Relaxed structures from a DFT study of V in place of Nb at the 180° domain wall on (11-20) in R3c LiNbO3

They can include metastable forms and reference structures, such as a clean host or a free molecule. Learned potentials proposed many of the starting structures, and made any amorphous part.

The defect with the wall at one place (Li44Nb43O132V), relaxed in r2SCAN+rVV10:
220
Lattice="9.2254 2.9541 0 -9.2254 5.9081 0 4.6119 1.4767 28.1051" pbc="T T T"
O -1.569 2.267 0.29
O 3.046 4.9 0.333
O -6.182 5.221 0.291
O -1.564 7.854 0.335
O 3.147 2.051 0.625
O -1.465 5.005 0.625
Nb 4.092 3.552 1.238
Nb -0.517 6.503 1.241
Nb -2.811 3.521 1.301
Li 0.185 3.573 1.324
Li 7.055 3.584 1.294
Nb -7.424 6.475 1.299
Li -4.428 6.528 1.324
Li 2.444 6.538 1.291
O 5.47 4.988 1.956
O 0.858 7.942 1.957
O 5.45 2.276 2.212
O 0.837 5.228 2.212
O 0.876 1.932 2.265
O -3.736 4.887 2.264
O -1.424 3.397 2.825
O -6.037 6.354 2.825
O 3.188 3.761 2.928
O -1.425 6.716 2.928
O 7.784 3.51 3.169
O 3.17 6.465 3.166
Nb -0.526 2.044 3.831
Li 2.496 2.083 3.822
Nb -5.143 5 3.83
Li -2.118 5.039 3.818
Nb 1.774 4.997 3.832
Li 4.764 4.98 3.838
Li 0.154 7.936 3.841
Nb -2.84 7.951 3.831
O 0.886 3.487 4.504
O -3.727 6.441 4.503
O 0.875 0.771 4.742
O -3.739 3.723 4.736
O 5.516 3.389 4.844
O 0.902 6.342 4.843
O 3.205 4.876 5.406
O -1.408 7.829 5.406
O -1.417 2.263 5.479
O -6.028 5.214 5.479
O 3.192 2.013 5.731
O -1.423 4.968 5.726
Nb 1.766 0.582 6.397
Nb -2.847 3.536 6.385
Li 0.171 3.533 6.393
Nb 4.082 3.533 6.387
Li 7.086 3.535 6.386
Li -4.448 6.492 6.393
Nb -0.532 6.486 6.387
Li 2.469 6.49 6.386
O 5.508 4.973 7.059
O 0.895 7.92 7.059
O 5.504 2.245 7.308
O 0.892 5.196 7.306
O 0.891 1.912 7.391
O -3.727 4.872 7.386
O -1.424 3.405 7.962
O 3.202 3.724 8.042
O -6.029 6.347 7.97
O -1.413 6.678 8.042
O 7.81 3.494 8.285
O 3.201 6.448 8.294
Li 2.482 2.071 8.944
Li 0.147 7.949 8.948
Nb -0.56 2.072 8.956
Nb 6.39 2.052 8.955
Nb -5.139 5.009 8.95
Li -2.139 5.012 8.962
Nb 1.776 5.003 8.955
Li 4.787 5.015 8.966
O 0.894 3.476 9.619
O -3.723 6.445 9.626
O 5.511 3.397 9.94
O 10.104 3.711 9.867
O 0.902 6.348 9.936
O 5.505 6.698 9.877
O 3.214 4.857 10.502
O -1.394 7.815 10.506
O 7.798 5.194 10.604
O 3.193 8.159 10.62
O 3.195 1.993 10.885
O -1.418 4.962 10.854
Nb 4.101 3.524 11.514
Li 7.069 3.507 11.495
Li 0.199 3.558 11.526
Nb -0.523 6.472 11.518
Li 2.466 6.465 11.501
Nb 6.372 6.508 11.548
Nb 1.781 9.414 11.468
Li -4.409 6.475 11.563
O 5.482 4.983 12.181
O 0.886 7.936 12.184
O 5.49 2.271 12.409
O 0.925 5.256 12.412
O 0.94 1.909 12.534
O -3.763 4.84 12.567
O -1.409 3.405 13.066
O 3.155 3.787 13.133
O -5.978 6.263 13.148
O -1.468 6.69 13.13
O 7.788 3.499 13.355
O 3.222 6.573 13.427
Li 2.513 2.086 14.003
Li -2.269 5.038 14.025
Nb 8.713 4.965 14.008
Li 0.14 8.004 14.037
V 4.018 7.952 14.032
Nb 1.781 4.993 14.121
Li 4.77 5.111 14.054
Nb -2.847 7.924 14.103
O 0.839 3.535 14.734
O -3.789 6.457 14.686
O 5.357 3.42 14.988
O 9.988 3.728 15.021
O 0.765 6.39 14.991
O 5.358 6.737 15.043
O 3.096 4.881 15.609
O -1.536 7.811 15.619
O 3.141 8.151 15.583
O 7.692 5.159 15.652
O 2.972 2.122 15.943
O -1.625 5.072 15.948
Nb 6.616 6.529 16.515
Li 8.288 3.529 16.621
Nb 4.332 3.598 16.627
Li -3.316 6.483 16.648
Nb -0.296 6.547 16.625
Li 3.706 6.517 16.575
Nb 2.031 9.483 16.555
Li 1.328 3.537 16.682
O 5.273 5.085 17.279
O 0.673 8.038 17.264
O 9.918 4.829 17.528
O 5.301 7.796 17.544
O 5.243 2.227 17.582
O 0.635 5.186 17.582
O 2.929 3.725 18.136
O -1.675 6.678 18.146
O 7.56 6.298 18.24
O 2.954 9.256 18.224
O 7.573 3.602 18.484
O 2.962 6.566 18.472
Li 3.628 2.084 19.135
Li -0.997 5.029 19.128
Nb 2.041 5.089 19.147
Li 5.98 5.1 19.149
Nb 8.95 5.099 19.136
Nb -2.575 8.033 19.154
Nb 4.358 8.024 19.157
Li 1.346 8.055 19.155
O 0.634 3.632 19.818
O -3.986 6.583 19.825
O 5.247 3.397 20.051
O 0.636 6.352 20.052
O 9.835 3.74 20.165
O 5.227 6.678 20.169
O 7.54 5.197 20.729
O 2.92 8.152 20.718
O 2.937 4.867 20.786
O -1.681 7.817 20.793
O 2.932 2.149 21.038
O -1.682 5.099 21.041
Li 1.353 3.584 21.714
Nb 4.353 3.587 21.709
Li 8.278 3.585 21.693
Li -3.26 6.536 21.72
Nb -0.26 6.539 21.71
Li 3.659 6.538 21.703
Nb 6.66 6.538 21.708
Nb 2.035 9.497 21.689
O 5.238 5.101 22.38
O 0.621 8.054 22.377
O 9.852 4.869 22.635
O 5.237 7.819 22.631
O 5.228 2.244 22.691
O 0.615 5.195 22.692
O 2.918 3.733 23.254
O -1.695 6.686 23.257
O 7.546 6.352 23.372
O 2.929 9.3 23.359
O 7.546 3.632 23.596
O 2.931 6.584 23.596
Li 3.653 2.136 24.256
Li 5.927 5.047 24.283
Li -0.956 5.094 24.261
Nb 2.041 5.078 24.264
Nb 8.95 5.085 24.268
Nb -2.57 8.034 24.263
Li 1.318 8.002 24.276
Nb 4.331 8.046 24.262
O 0.641 3.617 24.936
O -3.974 6.573 24.932
O 5.241 3.365 25.174
O 0.628 6.318 25.173
O 9.844 3.728 25.282
O 5.229 6.687 25.281
O 7.543 5.191 25.841
O 2.931 8.146 25.839
O 2.974 4.848 25.889
O -1.64 7.803 25.889
O 12.178 5.092 26.144
O 7.565 8.047 26.144
Li 1.366 3.543 26.807
Li 8.236 3.553 26.774
Nb 11.232 3.605 26.796
Li -3.248 6.498 26.804
Li 3.623 6.508 26.772
Nb 6.615 6.56 26.79
Nb 4.328 3.58 26.855
Nb -0.283 6.534 26.855
O 5.274 5.075 27.477
O 0.662 8.029 27.478
O 5.372 2.226 27.766
O 9.992 4.861 27.814
O 0.76 5.18 27.766
O 5.38 7.817 27.814

The defect with the wall at one place (Li44Nb43O132V), relaxed in r2SCAN+rVV10:
220
Lattice="9.2254 2.9541 0 -9.2254 5.9081 0 4.6119 1.4767 28.1051" pbc="T T T"
O -1.569 2.262 0.291
O 3.054 4.894 0.329
O -6.18 5.218 0.291
O -1.556 7.849 0.333
O 3.153 2.049 0.624
O -1.459 5.002 0.624
Nb 4.095 3.547 1.246
Nb -0.511 6.496 1.246
Nb -2.808 3.519 1.3
Li 0.189 3.57 1.325
Li 7.063 3.582 1.298
Nb -7.421 6.473 1.3
Li -4.423 6.526 1.326
Li 2.453 6.534 1.292
O 5.473 4.985 1.955
O 0.862 7.939 1.958
O 5.458 2.275 2.209
O 0.844 5.227 2.21
O 0.882 1.932 2.264
O -3.73 4.886 2.263
O -1.418 3.395 2.823
O -6.031 6.351 2.823
O 3.191 3.756 2.927
O -1.422 6.712 2.926
O 7.79 3.506 3.168
O 3.176 6.46 3.166
Nb -0.521 2.042 3.831
Li 2.497 2.078 3.824
Nb -5.136 4.997 3.83
Li -2.115 5.034 3.818
Nb 1.776 5 3.837
Li 4.772 4.984 3.839
Li 0.158 7.941 3.841
Nb -2.837 7.952 3.834
O 0.89 3.489 4.503
O -3.724 6.442 4.502
O 0.883 0.77 4.739
O -3.731 3.722 4.733
O 5.516 3.389 4.841
O 0.902 6.343 4.841
O 3.205 4.877 5.406
O -1.408 7.83 5.407
O -1.411 2.26 5.476
O -6.023 5.211 5.475
O 3.198 2.015 5.729
O -1.418 4.97 5.725
Nb 1.773 0.582 6.397
Nb -2.841 3.538 6.388
Li 0.169 3.532 6.395
Nb 4.083 3.535 6.39
Li 7.089 3.539 6.388
Li -4.449 6.489 6.395
Nb -0.532 6.489 6.39
Li 2.475 6.494 6.39
O 5.512 4.97 7.055
O 0.899 7.918 7.057
O 5.504 2.246 7.309
O 0.891 5.197 7.307
O 0.899 1.913 7.383
O -3.72 4.872 7.377
O -1.414 3.4 7.954
O 3.207 3.726 8.047
O -6.02 6.344 7.96
O -1.408 6.679 8.048
O 7.814 3.486 8.287
O 3.203 6.441 8.295
Li 2.49 2.064 8.948
Li 0.164 7.956 8.946
Nb -0.55 2.066 8.955
Nb 6.388 2.054 8.954
Nb -5.137 5.006 8.955
Li -2.131 5.007 8.961
Nb 1.775 5.007 8.953
Li 4.799 5.017 8.959
O 0.9 3.478 9.615
O -3.717 6.444 9.621
O 5.508 3.393 9.947
O 10.117 3.712 9.858
O 0.899 6.345 9.945
O 5.513 6.692 9.859
O 3.207 4.863 10.523
O -1.402 7.821 10.525
O 7.811 5.191 10.593
O 3.2 8.16 10.606
O 3.209 1.998 10.888
O -1.403 4.967 10.857
Li 0.174 3.544 11.518
Nb 4.099 3.541 11.517
Li 7.081 3.535 11.507
Nb 11.002 3.528 11.483
Nb -0.523 6.488 11.517
Li 2.485 6.498 11.52
Nb 6.37 6.518 11.542
Li -4.437 6.464 11.557
O 5.499 4.969 12.179
O 0.903 7.926 12.18
O 5.504 2.252 12.42
O 0.931 5.233 12.428
O 0.933 1.923 12.504
O -3.745 4.851 12.523
O -1.395 3.389 13.05
O -5.983 6.26 13.122
O 3.196 3.761 13.169
O -1.425 6.672 13.164
O 7.809 3.488 13.378
O 3.232 6.556 13.44
Nb 8.693 4.975 14.037
Li 2.476 2.005 14.056
Li -2.262 4.992 14.053
Nb 1.784 4.976 14.095
Li 4.796 5.087 14.072
Nb -2.847 7.905 14.074
Li 0.215 7.989 14.076
V 3.987 7.966 14.059
O 0.858 3.522 14.747
O -3.775 6.437 14.684
O 10.121 3.762 14.951
O 5.455 6.749 14.969
O 5.497 3.395 15.06
O 0.901 6.365 15.069
O 3.195 4.896 15.619
O -1.434 7.839 15.624
O 3.197 8.171 15.57
O 7.758 5.229 15.669
O 3.164 2.03 15.917
O -1.447 4.987 15.928
Li -4.486 6.498 16.544
Li 2.524 6.55 16.532
Nb 4.133 3.511 16.573
Li 0.094 3.577 16.612
Li 7.116 3.575 16.556
Nb -0.494 6.471 16.578
Nb 6.379 6.494 16.572
Nb 10.996 3.598 16.662
O 0.873 7.958 17.235
O 5.458 4.999 17.254
O 5.377 7.847 17.545
O 5.345 2.256 17.583
O 9.963 4.898 17.553
O 0.73 5.213 17.596
O 3.102 9.277 18.127
O 3.07 3.699 18.211
O 7.701 6.326 18.188
O -1.534 6.664 18.217
O 7.585 3.59 18.505
O 2.979 6.548 18.495
Nb 2.032 5.051 19.116
Nb -2.586 8.011 19.128
Li 3.687 2.059 19.167
Li -0.938 5.03 19.167
Li 5.913 5.03 19.194
Nb 8.878 5.118 19.219
Li 1.305 7.979 19.203
Nb 4.335 8.022 19.171
O 0.661 3.613 19.848
O -3.968 6.564 19.835
O 5.279 3.37 20.087
O 9.854 3.715 20.149
O 0.669 6.322 20.092
O 5.247 6.66 20.144
O 7.538 5.195 20.725
O 2.931 8.161 20.686
O 2.945 4.847 20.8
O -1.678 7.791 20.805
O 2.949 2.136 21.037
O -1.668 5.083 21.043
Li 1.367 3.614 21.729
Nb 4.344 3.605 21.715
Li 8.249 3.556 21.704
Nb 11.248 3.605 21.681
Li 3.619 6.524 21.693
Li -3.26 6.573 21.722
Nb -0.265 6.552 21.716
Nb 6.63 6.574 21.733
O 5.243 5.105 22.391
O 0.628 8.056 22.384
O 9.858 4.868 22.626
O 5.241 7.817 22.619
O 5.218 2.249 22.712
O 0.604 5.197 22.716
O 2.91 3.723 23.265
O -1.703 6.676 23.269
O 2.933 9.288 23.344
O 7.55 6.347 23.364
O 7.55 3.628 23.595
O 2.936 6.576 23.591
Li 3.658 2.132 24.247
Li 5.934 5.041 24.29
Li -0.942 5.092 24.261
Nb 2.037 5.078 24.262
Nb 8.955 5.078 24.272
Nb -2.575 8.033 24.26
Li 1.323 8.002 24.277
Nb 4.32 8.045 24.275
O 0.64 3.609 24.942
O -3.978 6.566 24.935
O 5.246 3.365 25.18
O 0.633 6.32 25.179
O 9.849 3.723 25.276
O 5.232 6.686 25.274
O 7.546 5.19 25.833
O 2.934 8.144 25.83
O 2.97 4.845 25.892
O -1.643 7.799 25.892
O 12.183 5.087 26.141
O 7.57 8.043 26.142
Li 1.367 3.547 26.808
Li 8.227 3.55 26.774
Nb 11.233 3.61 26.806
Li -3.244 6.5 26.807
Li 3.619 6.504 26.774
Nb 6.619 6.561 26.792
Nb 4.328 3.582 26.855
Nb -0.284 6.537 26.855
O 5.276 5.075 27.476
O 0.666 8.029 27.478
O 5.373 2.226 27.769
O 10 4.857 27.808
O 0.761 5.181 27.768
O 5.386 7.813 27.81
